Relaxed structures from a DFT study of an O vacancy holding one H in amorphous Ga-Zn oxide (Ga:Zn = 5:1)

They can include metastable forms and reference structures, such as a clean host or a free molecule. Learned potentials proposed many of the starting structures, and made any amorphous part.

A periodic cell (Ga60HO101Zn12, charge +1), relaxed in HSE06:
174
Lattice="12.78 0 0 0 12.78 0 0 0 12.78" pbc="T T T"
O 12.119 5.492 0.12
Ga 9.964 8.747 0.208
Zn 9.392 3.995 0.289
O 1.772 4.636 0.309
Ga 0.988 6.3 0.281
O 6.815 5.265 0.493
Ga 0.005 3.745 0.574
Ga 7.204 9.288 0.642
O 10.822 10.426 0.553
O 5.002 2.24 0.763
O 8.244 2.451 0.841
O 8.374 7.851 0.782
O 10.985 2.743 0.869
O 0.755 9.546 0.893
O 2.313 12.49 0.898
Zn 4.944 4.291 1.281
Ga 0.606 0.045 1.363
Ga 8.039 12.364 1.379
Zn 4.08 0.493 1.502
Ga 7.955 6.24 1.52
O 9.555 5.383 1.592
Ga 4.596 7.538 1.617
Ga 6.595 2.214 1.667
O 11.013 8.272 1.731
O 7.812 10.607 1.826
O 1.226 6.793 2.028
O 6.151 8.38 2.074
O 9.517 0.301 2.187
O 0.899 1.699 2.191
O 4.331 5.88 2.232
Ga 11.697 9.991 2.221
O 6.707 0.501 2.283
Ga 9.641 2.176 2.279
Ga 1.488 8.634 2.26
O 12.744 4.256 2.41
Zn 10.746 6.565 2.424
O 3.315 8.644 2.429
O 12.333 11.877 2.534
O 6.058 3.506 2.844
O 4.498 11.948 2.954
O 3.851 1.847 3.228
Ga 1.277 5.354 3.205
O 7.266 6.196 3.233
Ga 12.489 2.656 3.285
O 10.329 10.633 3.438
O 8.786 3.358 3.484
O 0.273 9.234 3.463
Ga 8.541 10.393 3.494
Ga 10.814 12.494 3.5
O 10.999 1.736 3.605
Ga 2.143 1.698 3.669
Ga 6.721 7.922 3.854
Ga 5.94 12.684 3.949
O 2.674 4.447 3.99
Ga 7.195 4.485 3.954
Zn 4.218 5.657 4.147
O 8.426 8.677 4.103
O 10.664 6.605 4.337
Ga 3.735 8.756 4.261
O 7.448 11.602 4.416
Ga 3.343 11.787 4.362
Ga 4.88 2.731 4.487
O 1.847 0.094 4.556
O 5.436 9.253 4.588
O 0.932 2.65 4.667
O 6.363 1.582 4.813
O 2.643 10.133 4.756
O 0.508 5.507 4.873
O 3.236 7.129 4.943
Ga 9.657 3.722 5.111
O 5.449 4.454 5.063
Ga 9.823 8.002 5.149
Ga 0.851 9.694 5.133
Ga 11.521 5.287 5.37
O 10.4 12.429 5.352
O 4.613 12.489 5.492
Ga 1.762 4.194 5.647
O 8.126 4.771 5.577
O 6.353 7.249 5.579
O 11.22 8.915 5.924
O 0.113 11.128 5.904
O 3.698 2.548 6.023
O 9.143 2.208 6.088
H 0.026 2.996 6.181
O 1.091 8.206 6.239
Ga 7.592 11.391 6.223
Ga 0.845 12.756 6.191
Ga 7.368 1.651 6.389
Zn 10.942 10.823 6.422
Ga 10.45 0.998 6.546
Ga 7.513 6.207 6.54
Ga 5.654 8.815 6.476
O 8.955 10.251 6.567
O 8.948 7.404 6.702
Ga 3.93 0.883 6.767
O 12.315 1.191 6.837
O 0.323 3.665 6.82
Ga 2.6 7.139 6.752
Zn 5.214 4.248 7.009
Ga 12.26 7.9 7.042
O 6.122 10.565 6.972
O 2.662 5.167 7.059
O 11.714 6.149 7.057
O 3.989 8.394 7.174
O 7.328 0.048 7.271
O 2.281 0.101 7.321
O 6.398 2.718 7.437
Ga 8.47 8.911 7.714
O 6.337 5.729 7.883
O 6.754 8.395 8.067
O 9.913 0.879 8.309
Ga 12.632 2.457 8.297
O 11.73 11.329 8.294
O 4.594 0.315 8.403
Ga 5.827 11.684 8.447
O 11.108 3.536 8.607
Ga 11.157 5.341 8.595
O 2.09 7.519 8.645
Ga 2.789 4.092 8.68
O 1.885 10.331 8.687
O 12.16 8.507 8.768
Ga 3.335 9.093 8.777
O 4.575 3.834 8.894
Ga 2.924 12.001 8.896
O 1.575 2.708 8.973
Ga 5.958 7.101 9.063
Ga 0.12 10.181 9.078
Ga 6.251 2.974 9.231
O 9.673 6.314 9.163
O 4.315 10.699 9.209
Zn 9.558 2.567 9.308
O 9.196 9.437 9.276
Ga 11.084 12.7 9.299
O 7.983 3.733 9.483
Zn 10.495 8.139 9.739
O 12.371 1.189 9.774
Ga 1.234 6.605 9.941
O 4.566 8.03 9.893
O 12.283 5.896 9.997
O 6.997 11.457 9.972
Ga 8.406 5.368 10.131
O 2.304 5.121 10.165
O 2.115 12.712 10.395
O 6.853 6.363 10.541
Ga 8.662 10.702 10.507
Ga 1.4 1.65 10.576
O 6.355 1.911 10.691
O 10.246 11.759 10.686
O 0.009 10.302 10.977
O 9.818 1.864 11.132
O 2.916 2.417 11.362
O 9.63 4.978 11.459
Ga 11.108 6.045 11.502
Ga 4.532 8.956 11.499
O 10.794 7.826 11.601
O 2.935 9.845 11.636
Ga 6.175 11.726 11.645
Zn 7.994 1.578 11.679
Zn 4.701 1.749 11.659
Ga 2.864 4.19 11.678
O 1.287 7.44 11.651
O 0.187 2.641 11.871
Ga 11.377 1.701 12.025
Ga 5.762 5.971 11.986
Ga 1.218 9.302 11.959
O 8.552 9.756 12.042
Ga 11.517 11.305 11.96
Zn 2.894 11.839 11.963
O 4.554 4.638 12.089
O 4.685 12.59 12.137
O 5.859 9.971 12.273
O 7.663 12.548 12.394
O 12.213 0.111 12.603
O 4.739 7.448 12.56

A periodic cell (Ga60HO101Zn12, charge +1), relaxed in r2SCAN:
174
Lattice="12.78 0 0 0 12.78 0 0 0 12.78" pbc="T T T"
Zn 9.437 3.861 0.081
O 12.111 5.38 0.185
Ga 9.96 8.671 0.225
Ga 0.986 6.173 0.296
O 1.777 4.516 0.458
O 6.753 5.219 0.47
O 10.762 10.382 0.61
Ga 7.198 9.239 0.661
O 4.928 2.224 0.772
O 8.211 2.414 0.813
Ga 0.031 3.512 0.778
O 8.375 7.805 0.84
O 10.931 2.703 0.868
O 0.693 9.548 0.894
O 2.245 12.624 0.956
Zn 4.914 4.29 1.274
Ga 0.522 0.176 1.422
Ga 8.1 12.366 1.376
O 9.548 5.245 1.46
Ga 7.976 6.14 1.457
Ga 6.563 2.157 1.597
Ga 4.572 7.486 1.581
Zn 3.817 0.774 1.67
O 11.046 8.16 1.712
O 7.828 10.601 1.811
O 0.624 1.968 1.97
O 1.282 6.802 2.003
O 6.112 8.362 2.078
Ga 9.621 2.232 2.187
Ga 1.525 8.64 2.224
O 3.359 8.775 2.238
Ga 11.728 9.892 2.199
O 9.554 0.33 2.269
O 6.748 0.475 2.271
O 4.309 5.85 2.26
Zn 10.827 6.369 2.271
O 12.625 4.389 2.593
O 12.381 11.874 2.607
O 6.123 3.481 2.8
O 4.444 12.099 2.938
O 7.33 6.176 3.198
O 3.761 2.02 3.299
Ga 1.27 5.438 3.25
Ga 12.692 2.748 3.461
O 8.881 3.359 3.522
O 0.294 9.191 3.453
Ga 8.523 10.372 3.492
O 10.342 10.544 3.463
Ga 10.832 12.364 3.509
O 11.122 1.756 3.656
Ga 6.725 7.891 3.818
Ga 7.24 4.489 3.92
Ga 5.974 12.662 3.924
Ga 3.839 8.996 4.047
O 2.613 4.479 4.072
O 8.409 8.661 4.085
Zn 4.18 5.723 4.214
O 10.639 6.595 4.213
Ga 3.286 11.973 4.345
Ga 5.07 2.765 4.388
O 7.477 11.605 4.421
H 10.618 1.856 4.478
Ga 2.457 2.079 4.547
O 5.531 9.375 4.556
O 2.646 10.275 4.621
O 1.83 0.316 4.682
O 3.242 7.381 4.682
O 6.455 1.574 4.758
O 0.849 2.846 5.013
O 5.471 4.473 5.017
O 0.515 5.718 4.95
Ga 9.845 7.995 5.068
Ga 0.899 9.744 5.083
Ga 9.672 3.856 5.182
Ga 11.508 5.387 5.317
O 10.458 12.484 5.367
O 6.259 7.24 5.528
O 4.654 12.489 5.488
O 8.097 4.77 5.594
Ga 1.747 4.554 5.816
O 11.238 8.887 5.891
O 0.115 11.158 5.871
O 3.683 2.407 5.967
O 9.263 2.244 6.066
O 1.153 8.311 6.245
Ga 7.636 11.465 6.249
Ga 0.868 12.744 6.308
Ga 7.421 1.745 6.355
Ga 5.663 8.89 6.427
Zn 10.957 10.795 6.405
Ga 7.445 6.229 6.518
Ga 2.734 7.299 6.543
O 8.919 7.397 6.606
O 8.984 10.276 6.557
Ga 10.47 0.969 6.681
O 3.163 5.497 6.658
Ga 4.059 0.8 6.864
O 12.358 1.234 6.915
Zn 4.969 4.428 6.986
O 11.739 6.163 7.033
Ga 12.323 7.911 7.022
O 6.164 10.626 7.011
O 3.991 8.546 7.137
O 7.501 0.165 7.225
O 6.261 2.744 7.304
O 2.365 0.013 7.378
O 1.155 4.064 7.497
Ga 8.501 8.89 7.662
O 6.28 5.721 7.868
O 6.76 8.382 8
Ga 0.023 2.643 8.078
O 11.734 11.329 8.276
O 9.907 0.863 8.401
O 4.667 0.266 8.51
O 11.191 3.518 8.456
Ga 11.173 5.348 8.572
O 2.092 7.471 8.642
Ga 5.769 11.538 8.573
O 12.126 8.488 8.748
O 1.842 10.293 8.72
O 4.399 3.707 8.797
Ga 2.577 3.77 8.787
Ga 3.264 9.023 8.8
O 9.634 6.291 9.034
Ga 5.945 7.113 9.04
Ga 2.878 11.942 9.013
O 1.507 2.26 9.097
Ga 6.181 2.954 9.114
Ga 0.077 10.148 9.112
Zn 9.606 2.598 9.304
O 7.971 3.707 9.328
O 9.198 9.367 9.257
O 4.264 10.625 9.296
Ga 11.042 12.61 9.371
Zn 10.487 8.051 9.734
Ga 1.263 6.511 9.924
O 4.556 8.005 9.889
Ga 8.385 5.337 10.026
O 12.261 5.883 9.993
O 7.001 11.379 10.002
O 12.182 0.993 10.176
O 2.174 4.926 10.212
O 6.839 6.326 10.502
Ga 8.651 10.597 10.514
O 2.034 12.541 10.532
O 6.305 1.991 10.656
O 10.184 11.677 10.744
Ga 1.282 1.459 10.756
O 12.718 10.226 11.004
O 9.733 2.047 11.184
O 9.633 4.973 11.342
O 2.867 2.295 11.414
Ga 11.146 5.98 11.549
Ga 4.506 8.932 11.508
Zn 7.929 1.565 11.602
Zn 4.669 1.681 11.627
O 10.787 7.766 11.601
O 1.284 7.343 11.667
O 2.897 9.789 11.717
Ga 6.184 11.675 11.689
Ga 2.786 4.062 11.759
Ga 11.39 1.631 11.876
O 0.185 2.628 11.916
Ga 5.721 5.906 11.929
Ga 1.169 9.216 11.963
O 8.528 9.66 12.047
Ga 11.492 11.268 12.021
O 4.665 12.541 11.989
O 4.487 4.593 12.075
Zn 2.896 11.772 12.126
O 5.84 9.931 12.31
O 7.675 12.548 12.389
O 4.738 7.397 12.53
O 12.11 0.072 12.719

A periodic cell (Ga60HO101Zn12, charge +1), relaxed in HSE06:
174
Lattice="12.78 0 0 0 12.78 0 0 0 12.78" pbc="T T T"
Zn 9.444 3.88 0.105
O 12.113 5.366 0.165
Ga 9.956 8.673 0.224
Ga 0.976 6.165 0.298
O 1.77 4.513 0.443
O 6.747 5.235 0.467
O 10.775 10.371 0.598
Ga 7.196 9.25 0.666
O 4.933 2.224 0.775
O 8.205 2.419 0.816
Ga 0.029 3.505 0.774
O 8.367 7.818 0.844
O 10.923 2.707 0.87
O 0.694 9.532 0.892
O 2.237 12.63 0.957
Zn 4.92 4.297 1.271
Ga 0.514 0.172 1.42
Ga 8.095 12.372 1.383
O 9.533 5.272 1.468
Ga 7.959 6.157 1.455
Ga 6.562 2.157 1.604
Ga 4.577 7.491 1.578
Zn 3.803 0.786 1.682
O 11.037 8.171 1.715
O 7.826 10.609 1.815
O 0.608 1.959 1.966
O 1.277 6.793 2.002
O 6.108 8.37 2.086
Ga 9.617 2.23 2.186
Ga 1.52 8.629 2.221
O 3.352 8.764 2.236
Ga 11.725 9.896 2.196
O 9.548 0.334 2.275
O 6.752 0.481 2.279
O 4.317 5.86 2.255
Zn 10.788 6.4 2.301
O 12.633 4.375 2.584
O 12.374 11.875 2.607
O 6.122 3.478 2.804
O 4.444 12.113 2.946
Ga 1.26 5.428 3.244
O 7.315 6.182 3.194
O 3.752 2.029 3.311
O 0.299 9.199 3.448
Ga 12.687 2.742 3.455
O 8.875 3.365 3.512
Ga 8.521 10.372 3.492
O 10.334 10.552 3.45
Ga 10.828 12.364 3.505
O 11.113 1.765 3.656
Ga 6.727 7.899 3.822
Ga 7.231 4.495 3.913
Ga 5.976 12.661 3.926
Ga 3.843 9 4.034
O 2.607 4.491 4.068
O 8.41 8.665 4.093
Zn 4.173 5.721 4.205
O 10.629 6.605 4.237
Ga 3.292 11.968 4.35
Ga 5.067 2.76 4.394
O 7.471 11.595 4.424
H 10.605 1.865 4.47
Ga 2.457 2.064 4.564
O 5.526 9.373 4.562
O 2.648 10.274 4.607
O 1.841 0.306 4.701
O 3.256 7.393 4.677
O 6.447 1.569 4.761
O 0.509 5.709 4.942
O 0.857 2.847 4.992
O 5.465 4.467 5.013
Ga 9.834 8.001 5.092
Ga 0.907 9.743 5.077
Ga 9.663 3.862 5.166
Ga 11.509 5.395 5.324
O 10.48 12.484 5.364
O 6.266 7.253 5.528
O 4.657 12.475 5.49
O 8.093 4.781 5.579
Ga 1.756 4.567 5.804
O 11.232 8.885 5.901
O 0.131 11.145 5.884
O 9.277 2.245 6.041
O 3.692 2.382 5.969
O 1.152 8.307 6.237
Ga 7.635 11.462 6.25
Ga 7.433 1.748 6.342
Ga 0.871 12.733 6.317
Ga 5.655 8.894 6.427
Zn 10.961 10.793 6.409
Ga 7.438 6.231 6.513
Ga 2.742 7.311 6.524
O 3.16 5.516 6.642
O 8.906 7.399 6.621
O 8.977 10.27 6.562
Ga 10.475 0.972 6.67
Ga 4.056 0.775 6.863
O 12.368 1.235 6.904
Zn 4.972 4.43 6.986
O 11.749 6.168 7.037
Ga 12.326 7.917 7.023
O 6.173 10.625 7.024
O 3.985 8.553 7.138
O 7.555 0.174 7.196
O 6.293 2.752 7.304
O 2.364 0.007 7.389
O 1.19 4.044 7.477
Ga 8.484 8.894 7.667
O 6.276 5.732 7.862
Ga 0.033 2.655 8.043
O 6.748 8.383 7.999
O 11.737 11.332 8.281
O 9.936 0.879 8.393
O 11.214 3.529 8.449
O 4.674 0.237 8.498
Ga 11.186 5.354 8.573
Ga 5.755 11.505 8.591
O 2.085 7.479 8.657
O 12.117 8.502 8.739
O 1.839 10.291 8.729
Ga 2.582 3.749 8.795
O 4.4 3.687 8.779
Ga 3.256 9.014 8.802
O 9.648 6.28 9.046
Ga 5.947 7.114 9.041
Ga 2.875 11.933 9.018
O 1.481 2.268 9.101
Ga 6.197 2.954 9.108
Ga 0.076 10.15 9.116
Zn 9.628 2.606 9.308
O 7.982 3.711 9.33
O 9.177 9.351 9.264
O 4.253 10.611 9.305
Ga 11.041 12.61 9.371
Zn 10.486 8.05 9.733
Ga 1.272 6.507 9.934
O 4.561 8.005 9.891
Ga 8.392 5.335 10.031
O 12.268 5.892 9.993
O 6.998 11.37 10.009
O 12.187 0.951 10.209
O 2.181 4.924 10.203
O 6.835 6.313 10.495
Ga 8.648 10.588 10.516
O 2.05 12.549 10.533
O 6.31 2.005 10.652
O 10.184 11.66 10.731
Ga 1.279 1.456 10.752
O 12.724 10.225 11.007
O 9.741 2.029 11.177
O 9.634 4.969 11.347
O 2.871 2.307 11.385
Ga 11.145 5.978 11.543
Ga 4.507 8.935 11.506
Zn 7.933 1.568 11.608
Zn 4.673 1.682 11.627
O 10.769 7.756 11.603
O 1.281 7.337 11.675
O 2.898 9.783 11.728
Ga 6.189 11.675 11.696
Ga 2.787 4.065 11.754
Ga 11.389 1.618 11.881
O 0.186 2.605 11.926
Ga 5.717 5.912 11.925
Ga 1.171 9.211 11.965
Ga 11.492 11.267 12.012
O 4.673 12.54 11.979
O 4.477 4.611 12.078
O 8.526 9.668 12.056
Zn 2.905 11.776 12.132
O 5.842 9.931 12.307
O 7.669 12.552 12.4
O 4.751 7.407 12.53
O 12.085 0.064 12.739
